Relaxed surfaces of HgBa23Sb8B8O24 (P3m1)

Miller indices refer to the conventional cell with roughly a = 11.0 Å, c = 14.7 Å. A slab's termination, or an adsorbate's site, needn't be the most stable one. Unless it was free, the lattice is the bulk crystal's, which may come from another functional.

A (0001) slab (8 B, 23 Ba, 1 Hg, 24 O and 8 Sb atoms), relaxed in r2SCAN with the first 29 atoms held:
64
Lattice="11.1683 0 0 -5.5842 9.6721 0 0 0 29.0259" pbc="T T F"
Ba 0 0 12.904
O 0 5.057 13.091
B 0 6.448 13.08
O -1.205 7.144 13.091
O 1.205 7.144 13.091
O 2.784 0.219 13.158
O 8.384 0.219 13.158
B 2.785 1.608 13.199
B 8.384 1.608 13.199
O 1.582 2.301 13.158
O 9.586 2.301 13.158
Ba -2.767 4.851 13.155
Ba 2.767 4.851 13.155
B 5.584 6.456 13.199
O 4.382 7.151 13.158
O 6.786 7.151 13.158
Ba 0 9.643 13.155
O 3.988 2.303 13.299
O 7.18 2.303 13.299
O 5.584 5.067 13.299
Ba 0 2.999 15.207
Ba 5.584 3.224 15.187
Ba -2.987 8.173 15.207
Ba 2.987 8.173 15.207
Hg 0 6.448 15.996
Sb -2.601 4.946 16.841
Sb 2.601 4.946 16.841
Sb 0 9.451 16.841
Sb 0 0 17.073
Ba 2.868 1.656 8.178
Ba 8.3 1.656 8.178
Ba 5.584 6.36 8.178
Sb 0 0 9.323
Sb 5.584 0.149 9.497
Sb 2.921 4.762 9.497
Sb 8.248 4.762 9.497
Ba 0 3.375 11.053
Ba -2.661 7.985 11.053
Ba 2.661 7.985 11.053
Ba 5.584 3.224 11.249
Ba 2.728 1.575 18.783
Ba 8.441 1.575 18.783
Ba 5.584 6.522 18.783
Ba 0 6.448 19.198
O 4.389 2.534 20.479
O 6.779 2.534 20.479
B 5.584 3.224 20.465
O 5.584 4.604 20.479
O -1.2 2.529 20.567
O 1.2 2.529 20.567
B 0 3.208 20.645
O -3.994 7.368 20.567
O 3.994 7.368 20.567
B -2.806 8.068 20.645
B 2.806 8.068 20.645
O -2.794 9.447 20.567
O 2.794 9.447 20.567
O 0 4.577 20.834
O -1.62 7.384 20.834
O 1.62 7.384 20.834
Ba 0 0 20.933
Ba 5.584 0.055 21.003
Ba 2.839 4.809 21.003
Ba 8.329 4.809 21.003

A (10-11) slab (16 B, 46 Ba, 2 Hg, 48 O and 16 Sb atoms), relaxed in r2SCAN with the first 56 atoms held:
128
Lattice="11.1683 0 0 5.5842 17.8404 0 0 0 31.9063" pbc="T T F"
Ba 5.584 16.019 12.22
B 8.436 14.944 13.161
B 13.9 14.944 13.161
Ba 11.168 12.429 13.516
Ba 5.584 12.628 13.627
Sb 8.185 9.967 13.697
Sb 14.152 9.967 13.697
O 7.251 14.495 13.686
O 15.085 14.495 13.686
Sb 5.584 1.075 13.847
Sb 11.168 1.246 13.816
O 9.632 14.605 13.785
O 12.705 14.605 13.785
O 4.002 5.438 13.922
O 7.166 5.438 13.922
O 9.573 5.558 13.998
O 12.764 5.558 13.998
Ba 11.168 7.643 14.247
Ba 5.584 7.538 14.447
B 2.799 5.096 14.527
B 8.369 5.096 14.527
Ba 5.584 3.977 15.719
O 2.8 4.309 15.672
O 8.368 4.309 15.672
Ba 11.168 15.843 15.749
Ba 11.168 4.172 15.879
Ba 8.2 13.563 16.027
Ba 14.136 13.563 16.027
Ba 2.686 1.457 16.084
Ba 8.482 1.457 16.084
O 5.584 12.929 16.112
O 11.168 13.09 16.105
B 5.584 12.266 17.312
B 11.168 12.342 17.279
Ba 8.389 9.82 17.561
Ba 13.947 9.82 17.561
O 1.205 2.763 17.945
O 9.964 2.763 17.945
O 4.373 11.94 17.914
O 6.795 11.94 17.914
O 9.963 11.958 17.86
O 12.374 11.958 17.86
O 4.382 2.823 17.974
O 6.786 2.823 17.974
Sb 11.168 7.166 18.039
Sb 5.584 7.48 17.979
Sb 8.478 16.368 18.028
Sb 13.858 16.368 18.028
Ba 2.987 5.099 18.227
Ba 8.181 5.099 18.227
B 11.168 2.377 18.524
B 5.584 2.481 18.581
O 11.168 1.632 19.698
O 5.584 1.812 19.803
Ba 8.411 13.254 19.762
Ba 13.925 13.254 19.762
O 5.584 0.318 7.827
O 11.168 0.239 7.887
Ba 2.789 0.802 8.016
Ba 8.379 0.802 8.016
Ba 2.749 6.657 8.261
Ba 8.419 6.657 8.261
B 11.168 17.511 9.017
B 5.584 17.488 9.11
Ba 8.312 14.926 9.587
Ba 14.025 14.926 9.587
O 4.364 7.748 9.702
O 6.805 7.748 9.702
O 9.947 17.173 9.658
O 12.389 17.173 9.658
Sb 2.76 3.753 9.804
Sb 8.408 3.753 9.804
O 9.95 7.966 9.792
O 12.387 7.966 9.792
O 6.8 17.167 9.76
O 15.537 17.167 9.76
Sb 5.584 12.39 9.916
Sb 11.168 12.789 9.929
Ba 8.635 10.377 10.16
Ba 13.701 10.377 10.16
B 5.584 7.462 10.304
B 11.168 7.66 10.398
O 5.584 6.839 11.556
O 11.168 7.024 11.635
Ba 2.774 0.647 11.678
Ba 8.395 0.647 11.678
Ba 5.584 4.163 11.866
Ba 11.168 4.244 11.942
Ba 2.851 6.85 11.895
Ba 8.318 6.85 11.895
Hg 5.584 10.056 11.867
Ba 11.168 15.914 11.855
O 8.421 15.752 12.024
O 13.916 15.752 12.024
Ba 2.772 1.554 19.903
Ba 8.396 1.554 19.903
Ba 5.584 10.632 19.918
Ba 5.584 16.744 19.949
O 8.332 10.409 20.151
O 14.004 10.409 20.151
Ba 11.168 16.83 20.166
Hg 11.168 5.309 20.27
Ba 11.168 10.637 20.314
B 8.317 9.655 21.333
B 14.019 9.655 21.333
Ba 5.584 7.186 21.477
Sb 2.555 4.746 21.769
Sb 8.613 4.746 21.769
O 9.492 9.217 21.87
O 12.845 9.217 21.87
O 4.101 9.392 21.926
O 7.067 9.392 21.926
Sb 5.584 13.635 21.887
Sb 11.168 13.798 21.885
O 1.582 0.216 22.065
O 9.586 0.216 22.065
O 4.011 0.349 22.161
O 7.158 0.349 22.161
Ba 11.168 2.353 22.317
Ba 5.584 2.461 22.259
Ba 11.168 7.6 22.619
B 8.373 17.764 22.749
B 13.964 17.764 22.749
Ba 5.584 10.719 23.462
Ba 5.584 16.511 23.705
Ba 11.168 16.57 23.813
O 8.361 17.105 23.929
O 13.976 17.105 23.929

A (10-13) slab (24 B, 69 Ba, 3 Hg, 72 O and 24 Sb atoms), relaxed in r2SCAN with the first 70 atoms held:
192
Lattice="11.1683 0 0 5.5842 32.6599 0 0 0 28.9825" pbc="T T F"
Ba 2.767 9.461 12.148
Ba 8.401 9.461 12.148
O 5.584 9.72 12.178
Ba 11.168 25.874 12.34
Ba 2.987 13.355 12.447
Ba 8.181 13.355 12.447
O 8.421 25.673 12.362
O 13.915 25.673 12.362
Ba 5.584 25.816 12.671
B 8.436 24.415 12.953
B 13.9 24.415 12.953
Ba 2.898 2.669 13.215
Ba 8.27 2.669 13.215
O 7.251 23.764 13.184
O 15.085 23.764 13.184
O 1.582 7.198 13.321
O 9.586 7.198 13.321
Sb 11.168 15.241 13.312
O 9.632 23.81 13.324
O 12.705 23.81 13.324
O 3.988 7.264 13.447
O 7.18 7.264 13.447
Sb 5.584 15.543 13.416
Ba 8.341 28.257 13.397
Ba 13.996 28.257 13.397
Sb 8.274 31.821 13.443
Sb 14.062 31.821 13.443
B 2.785 6.6 13.676
B 8.384 6.6 13.676
Hg 11.168 12.185 13.94
Ba 11.168 5.037 14.153
Ba 8.389 17.781 14.219
Ba 13.947 17.781 14.219
O 2.784 5.348 14.277
O 8.384 5.348 14.277
Ba 5.584 5.126 14.388
O 5.584 21.199 14.509
O 11.168 21.342 14.583
Ba 5.584 8.949 14.701
Ba 11.168 8.758 14.822
Ba 8.2 21.79 14.751
Ba 14.136 21.79 14.751
B 5.584 20.026 15.22
B 11.168 20.109 15.229
Sb 2.601 11.239 15.38
Sb 8.567 11.239 15.38
Ba 11.168 31.195 15.35
O 1.202 2.914 15.535
O 4.379 2.876 15.479
O 6.789 2.876 15.479
O 9.966 2.914 15.535
O 9.963 19.487 15.542
O 12.374 19.487 15.542
Sb 11.168 27.519 15.524
O 4.373 19.444 15.58
O 6.795 19.444 15.58
Ba 11.168 23.906 15.645
Sb 5.584 27.681 15.582
Ba 5.584 31.167 15.561
B 5.584 2.253 15.789
B 11.168 2.315 15.89
O 5.584 1.022 16.436
Ba 5.584 13.464 16.449
Ba 2.817 0.868 16.588
Ba 8.351 0.868 16.588
O 11.168 1.127 16.617
Ba 11.168 13.581 16.643
O 8.331 17.08 16.801
O 14.005 17.08 16.801
Ba 5.584 17.281 16.779
Ba 11.168 1.604 7.931
O 2.723 1.945 8.15
O 8.445 1.945 8.15
Ba 5.584 1.504 8.212
Ba 8.556 22.255 8.446
Ba 13.78 22.255 8.446
B 2.722 0.635 8.654
B 8.447 0.635 8.654
O 9.441 32.529 8.652
O 12.896 32.529 8.652
Sb 5.584 23.933 8.944
Sb 2.82 7.84 9.009
Sb 8.348 7.84 9.009
Ba 2.802 11.212 8.954
Ba 8.366 11.212 8.954
O 1.553 0.085 9.141
O 9.615 0.085 9.141
Sb 11.168 24.244 9.102
Ba 2.809 4.312 9.152
Ba 8.36 4.312 9.152
Hg 5.584 20.755 9.199
O 9.589 15.794 9.385
O 12.748 15.794 9.385
B 2.786 15.166 9.474
B 8.382 15.166 9.474
O 4.005 15.782 9.455
O 7.163 15.782 9.455
O 2.787 13.743 9.652
O 8.382 13.743 9.652
Ba 5.584 13.852 9.726
Ba 8.309 26.4 9.888
Ba 14.028 26.4 9.888
O 11.168 29.753 9.948
Ba 11.168 13.848 9.972
Ba 11.168 17.598 10.101
Ba 8.73 30.566 10.123
Ba 13.607 30.566 10.123
Ba 5.584 17.524 10.398
O 5.584 29.939 10.462
B 11.168 28.622 10.708
Ba 11.168 7.17 10.926
O 9.97 11.41 10.884
O 12.367 11.41 10.884
B 5.584 28.669 10.944
Sb 11.168 3.539 11.018
Ba 5.584 7.19 11.002
O 4.389 11.461 11.006
O 6.779 11.461 11.006
Sb 8.32 19.962 11.009
Sb 14.016 19.962 11.009
Sb 5.584 3.666 11.099
O 9.956 28.043 11.104
O 12.381 28.043 11.104
O 6.781 27.98 11.199
O 15.556 27.98 11.199
Ba 5.584 32.347 11.208
B 11.168 10.813 11.266
B 5.584 10.869 11.401
O 11.168 9.662 12.029
Ba 11.168 22.015 12.047
Ba 5.584 22.126 12.128
Ba 2.653 4.798 16.862
Ba 8.516 4.798 16.862
Ba 11.168 17.226 17.013
B 2.857 15.845 17.439
B 8.311 15.845 17.439
O 9.468 15.15 17.645
O 12.868 15.15 17.645
Ba 8.322 26.829 17.552
Ba 14.015 26.829 17.552
Sb 11.168 6.892 17.75
Sb 5.584 6.84 17.905
O 4.063 15.293 17.902
O 7.105 15.293 17.902
Ba 8.427 19.616 17.897
Ba 13.91 19.616 17.897
O 9.583 31.369 17.92
O 12.753 31.369 17.92
Sb 8.583 23.231 17.989
Sb 13.754 23.231 17.989
O 7.171 31.4 18.001
O 15.165 31.4 18.001
B 8.375 30.685 18.123
B 13.961 30.685 18.123
Hg 5.584 3.686 18.167
O 8.369 29.359 18.449
O 13.968 29.359 18.449
Ba 2.792 9.463 18.475
Ba 8.376 9.463 18.475
O 4.381 11.532 18.746
O 6.788 11.532 18.746
Ba 11.168 29.037 18.743
Ba 5.584 29.088 18.848
Ba 5.584 0.395 19.088
Ba 11.168 0.477 19.096
O 11.168 12.937 19.141
B 5.584 12.046 19.192
Ba 2.578 13.267 19.405
Ba 8.59 13.267 19.405
Ba 5.584 22.629 19.389
B 11.168 11.573 19.482
O 9.937 10.975 19.627
O 12.399 10.975 19.627
O 6.774 26.786 19.75
O 9.977 26.783 19.743
O 12.359 26.783 19.743
O 15.563 26.786 19.75
Sb 2.889 2.81 19.947
Sb 8.279 2.81 19.947
Sb 5.584 19.134 19.85
O 5.584 13.219 19.952
Ba 5.584 15.712 19.991
Sb 11.168 18.971 19.976
Ba 11.168 22.461 20.005
B 5.584 26.148 20.054
B 11.168 26.17 20.095
Ba 11.168 4.764 20.339
O 5.584 24.914 20.699
Ba 5.584 4.9 20.91
O 11.168 24.994 20.853
Ba 8.387 25.265 20.95
Ba 13.949 25.265 20.95
